Relaxed surfaces of Sc36As32Te8Na (R-3m)

Miller indices refer to the conventional cell with roughly a = 7.8 Å, c = 98.3 Å. A slab's termination, or an adsorbate's site, needn't be the most stable one. Unless it was free, the lattice is the bulk crystal's, which may come from another functional.

A (0001) slab (64 As, 2 Na, 72 Sc and 16 Te atoms), relaxed in r2SCAN+rVV10:
154
Lattice="7.7463 0 0 0 13.417 0 0 0 47.7564" pbc="T T F"
Na 0 0.01 7.547
Te 0 2.325 9.468
Te 3.873 2.26 9.452
Te 1.94 5.628 9.456
Te 5.806 5.628 9.456
Te 0 8.921 9.465
Te 3.873 8.903 9.467
Te 1.98 12.245 9.48
Te 5.766 12.245 9.48
Sc 1.942 1.125 11.257
Sc 5.804 1.125 11.257
Sc 0 4.514 11.285
Sc 3.873 4.485 11.27
Sc 1.937 7.827 11.299
Sc 5.81 7.827 11.299
Sc 3.873 11.144 11.301
Sc 0 11.167 11.282
As 0 0.003 12.845
As 3.873 13.415 12.848
As 1.936 3.358 12.854
As 5.81 3.358 12.854
As 0 6.718 12.886
As 3.873 6.708 12.882
As 1.931 10.059 12.877
As 5.815 10.059 12.877
Sc 0 2.239 14.429
Sc 3.873 2.237 14.431
Sc 1.937 5.587 14.446
Sc 5.809 5.587 14.446
Sc 1.937 12.304 14.434
Sc 5.809 12.304 14.434
Sc 0 8.946 14.456
Sc 3.873 8.944 14.451
As 1.936 1.12 16.01
As 5.81 1.12 16.01
As 0 4.469 16.02
As 3.873 4.468 16.019
As 1.937 7.825 16.025
As 5.809 7.825 16.025
As 0 11.188 16.017
As 3.873 11.186 16.017
Sc 0 0.003 17.588
Sc 3.873 0.002 17.587
Sc 1.936 3.352 17.59
Sc 5.81 3.352 17.59
Sc 0 6.707 17.593
Sc 3.873 6.706 17.594
Sc 1.937 10.066 17.591
Sc 5.809 10.066 17.591
As 0 2.236 19.163
As 3.873 2.235 19.163
As 1.937 5.589 19.164
As 5.81 5.589 19.164
As 0 8.946 19.163
As 3.873 8.946 19.163
As 1.937 12.301 19.162
As 5.81 12.301 19.162
Sc 1.937 1.118 20.735
Sc 5.81 1.118 20.735
Sc 0 4.472 20.736
Sc 3.873 4.472 20.736
Sc 1.937 7.827 20.735
Sc 5.81 7.827 20.735
Sc 0 11.182 20.734
Sc 3.873 11.182 20.735
As 0 0 22.307
As 3.873 0 22.307
As 1.937 3.354 22.307
As 5.81 3.354 22.307
As 0 6.709 22.306
As 3.873 6.709 22.306
As 1.937 10.063 22.306
As 5.81 10.063 22.306
Sc 0 2.236 23.878
Sc 3.873 2.236 23.878
Sc 1.937 5.591 23.878
Sc 5.81 5.591 23.878
Sc 0 8.945 23.878
Sc 3.873 8.945 23.878
Sc 1.937 12.299 23.878
Sc 5.81 12.299 23.878
As 1.937 1.118 25.45
As 5.81 1.118 25.45
As 0 4.472 25.45
As 3.873 4.472 25.45
As 3.873 11.181 25.45
As 1.937 7.826 25.45
As 5.81 7.826 25.45
As 0 11.181 25.45
Sc 0 0.001 27.02
Sc 3.873 0.001 27.021
Sc 1.937 3.354 27.021
Sc 5.81 3.354 27.021
Sc 0 6.708 27.022
Sc 3.873 6.708 27.022
Sc 1.937 10.062 27.021
Sc 5.81 10.062 27.021
As 0 2.237 28.593
As 3.873 2.237 28.594
As 1.937 5.588 28.595
As 5.81 5.588 28.595
As 0 8.943 28.593
As 3.873 8.943 28.593
As 1.937 12.3 28.592
As 5.81 12.3 28.592
Sc 1.936 1.12 30.166
Sc 5.81 1.12 30.166
Sc 0 4.469 30.169
Sc 3.873 4.471 30.169
Sc 1.937 7.824 30.166
Sc 5.809 7.824 30.166
Sc 0 11.183 30.163
Sc 3.873 11.183 30.162
As 0 0.004 31.736
As 3.873 0.005 31.738
As 1.936 3.352 31.746
As 5.81 3.352 31.746
As 0 6.701 31.739
As 3.873 6.704 31.74
As 1.937 10.064 31.731
As 5.809 10.064 31.731
Sc 0 2.234 33.328
Sc 3.873 2.236 33.325
Sc 1.937 5.585 33.323
Sc 5.809 5.585 33.323
Sc 0 8.943 33.3
Sc 3.873 8.945 33.306
Sc 1.937 12.303 33.31
Sc 5.809 12.303 33.31
As 1.936 1.114 34.902
As 5.81 1.114 34.902
As 0 4.469 34.911
As 3.873 4.474 34.909
As 1.931 7.83 34.879
As 5.815 7.83 34.879
As 0 11.171 34.871
As 3.873 11.182 34.875
Sc 1.942 3.347 36.5
Sc 5.804 3.347 36.5
Sc 0 6.722 36.474
Sc 3.873 6.745 36.456
Sc 1.937 10.063 36.458
Sc 5.81 10.063 36.458
Sc 0 13.375 36.471
Sc 3.873 13.404 36.486
Te 0 2.147 38.289
Te 3.873 2.212 38.305
Te 1.98 5.644 38.276
Te 5.766 5.644 38.276
Te 0 8.968 38.292
Te 3.873 8.987 38.289
Te 1.94 12.261 38.3
Te 5.806 12.261 38.3
Na 0 4.463 40.21

A (1 0 -1 10) slab (64 As, 2 Na, 72 Sc and 16 Te atoms), relaxed in r2SCAN+rVV10 with the first 77 atoms held:
154
Lattice="7.7463 0 0 0 39.744 0 0 0 23.858" pbc="T T F"
Sc 1.942 18.634 10.242
Sc 5.804 18.634 10.242
Te 0 16.496 10.287
As 0 20.574 10.279
As 3.873 20.58 10.266
Sc 1.934 22.513 10.31
Sc 5.812 22.513 10.31
As 0 24.443 10.349
Te 3.873 16.486 10.356
As 3.873 24.442 10.351
Sc 1.937 26.374 10.388
Sc 5.809 26.374 10.388
As 0 28.299 10.431
As 3.873 28.3 10.43
Sc 1.936 30.229 10.47
Sc 5.81 30.229 10.47
As 0 32.155 10.512
As 3.873 32.155 10.512
Sc 1.937 34.082 10.552
Sc 5.81 34.082 10.552
As 0 36.01 10.593
As 3.873 36.01 10.593
Sc 1.937 37.935 10.635
Sc 5.81 37.935 10.635
As 0 0.121 10.674
As 3.873 0.121 10.674
Sc 1.936 2.046 10.717
Sc 5.81 2.046 10.717
Te 0 11.935 10.748
As 0 3.979 10.754
As 3.873 3.977 10.756
Sc 1.939 5.908 10.795
Sc 5.808 5.908 10.795
As 0 7.84 10.839
As 3.873 7.847 10.826
Te 3.873 11.925 10.818
Sc 1.931 9.786 10.862
Sc 5.815 9.786 10.862
Sc 0 20.527 13.023
Sc 3.873 20.556 12.996
As 1.93 22.474 13.048
As 5.816 22.474 13.048
Te 1.981 18.427 13.124
Te 5.765 18.427 13.124
Sc 0 24.405 13.081
Sc 3.873 24.402 13.086
As 1.938 26.332 13.123
As 5.809 26.332 13.123
Sc 0 28.262 13.162
Sc 3.873 28.263 13.161
As 1.936 30.187 13.203
As 5.81 30.187 13.203
Sc 0 32.117 13.242
Sc 3.873 32.117 13.243
Na 0 16.098 13.325
As 1.937 34.042 13.285
As 5.81 34.042 13.285
Sc 0 35.97 13.325
Sc 3.873 35.97 13.325
Sc 0 0.078 13.408
Sc 3.873 0.078 13.408
As 1.936 2.008 13.447
As 5.81 2.008 13.447
As 1.937 37.897 13.366
As 5.81 37.897 13.366
Sc 0 3.933 13.489
Sc 3.873 3.932 13.49
As 1.938 5.863 13.527
As 5.809 5.863 13.527
Te 1.981 13.768 13.527
Te 5.765 13.768 13.527
Sc 0 7.79 13.57
Sc 3.873 7.793 13.564
As 1.93 9.722 13.603
As 5.816 9.722 13.603
Sc 0 11.668 13.627
Sc 3.873 11.639 13.655
Te 1.935 14.979 6.608
Te 5.811 14.979 6.608
Sc 0 16.887 7.466
Sc 3.873 16.886 7.524
As 1.937 18.831 7.453
As 5.81 18.831 7.453
As 1.936 22.637 7.504
As 5.81 22.637 7.504
Sc 0 20.697 7.645
Sc 3.873 20.701 7.634
As 1.937 26.461 7.582
As 5.81 26.461 7.582
Sc 0 24.525 7.713
Sc 3.873 24.525 7.715
As 1.937 30.296 7.663
As 5.81 30.296 7.663
As 1.937 34.134 7.743
As 5.81 34.134 7.743
Na 3.873 12.735 7.781
Sc 0 28.364 7.795
Sc 3.873 28.364 7.794
As 1.937 37.97 7.824
As 5.81 37.97 7.824
As 1.936 2.049 7.904
As 5.81 2.049 7.904
Te 1.933 9.812 7.889
Te 5.813 9.812 7.889
Sc 0 32.208 7.876
Sc 3.873 32.208 7.876
Sc 0 0.137 8.04
Sc 3.873 0.137 8.039
As 1.936 5.845 7.989
As 5.81 5.845 7.989
Sc 0 36.05 7.958
Sc 3.873 36.05 7.958
Sc 0 3.949 8.12
Sc 3.873 3.948 8.122
Sc 0 7.732 8.183
Sc 3.873 7.723 8.171
Sc 1.937 22.605 15.706
Sc 5.81 22.605 15.706
Te 3.873 15.339 15.799
Sc 1.936 26.375 15.759
Sc 5.81 26.375 15.759
Sc 1.937 30.178 15.839
Sc 5.81 30.178 15.839
As 0 24.494 15.892
As 3.873 24.494 15.891
Sc 1.937 34.005 15.919
Sc 5.81 34.005 15.919
Te 0 20.537 15.991
Te 3.873 20.544 15.989
As 0 28.274 15.974
As 3.873 28.274 15.974
Sc 1.937 37.842 16.001
Sc 5.81 37.842 16.001
Sc 1.937 1.935 16.081
Sc 5.809 1.935 16.081
As 0 32.087 16.053
As 3.873 32.087 16.054
As 0 35.917 16.135
As 3.873 35.917 16.135
As 0 0.008 16.216
As 3.873 0.008 16.217
Sc 1.934 5.764 16.161
Sc 5.812 5.764 16.161
Sc 1.95 9.57 16.237
Sc 5.796 9.57 16.237
As 0 3.839 16.296
As 3.873 3.841 16.297
As 0 7.662 16.38
As 3.873 7.654 16.37
As 0 11.429 16.399
Sc 1.87 13.345 16.379
Sc 5.876 13.345 16.379
As 3.873 11.475 16.501
Te 0 15.348 17.013

A (0001) slab (32 As, 1 Na, 36 Sc and 8 Te atoms), relaxed in r2SCAN+rVV10 with the first 56 atoms held:
77
Lattice="7.7463 0 0 -3.8731 6.7085 0 0 0 45.7652" pbc="T T F"
Sc 0 0 12.464
Sc -1.934 3.356 12.459
Sc 1.934 3.356 12.459
Sc 0 6.706 12.459
As 0 2.237 14.033
As 3.873 2.236 14.031
As -1.935 5.59 14.033
As 1.935 5.59 14.033
Sc 1.937 1.118 15.607
Sc 5.809 1.118 15.607
Sc 0 4.472 15.609
Sc 3.873 4.472 15.607
As 0 0 17.175
As 3.873 0 17.175
As -1.937 3.354 17.175
As 1.937 3.354 17.175
Sc 0 2.236 18.748
Sc 3.873 2.236 18.749
Sc -1.937 5.59 18.748
Sc 1.937 5.59 18.748
As 1.937 1.118 20.316
As 5.81 1.118 20.316
As 0 4.472 20.316
As 3.873 4.472 20.316
Sc 0 0 21.887
Sc 3.873 0 21.887
Sc -1.937 3.354 21.887
Sc 1.937 3.354 21.887
As 0 2.236 23.458
As 3.873 2.236 23.458
As -1.937 5.59 23.458
As 1.937 5.59 23.458
Sc 1.936 1.118 25.026
Sc 5.81 1.118 25.026
Sc 0 4.472 25.025
Sc 3.873 4.472 25.026
As 0 0 26.599
As 3.873 0 26.599
As -1.936 3.354 26.599
As 1.936 3.354 26.599
Sc 0 2.237 28.167
Sc 3.873 2.236 28.165
Sc -1.936 5.59 28.167
Sc 1.936 5.59 28.167
As 1.938 1.119 29.741
As 5.809 1.119 29.741
As 0 4.472 29.743
As 3.873 4.471 29.741
Sc 0 0 31.31
Sc 3.873 0.003 31.315
Sc 1.939 3.353 31.315
Sc 5.808 3.353 31.315
As 0 2.229 32.888
As 3.873 2.236 32.901
As -1.943 5.594 32.888
As 1.943 5.594 32.888
Te 0 0 7.463
Te 3.873 0.001 7.464
Te 1.937 3.354 7.464
Te 5.809 3.354 7.464
Sc 0 2.236 9.295
Sc 3.873 2.236 9.299
Sc -1.937 5.591 9.295
Sc 1.937 5.591 9.295
As 1.936 1.117 10.885
As 5.811 1.117 10.885
As 0 4.472 10.883
As 3.873 4.473 10.885
Sc 0 4.472 34.436
Sc 1.93 1.114 34.482
Sc 5.816 1.114 34.482
Sc 3.873 4.48 34.482
Te 0 0 36.293
Te -1.889 3.381 36.262
Te 1.889 3.381 36.262
Te 0 6.654 36.262
Na 3.873 2.236 38.144
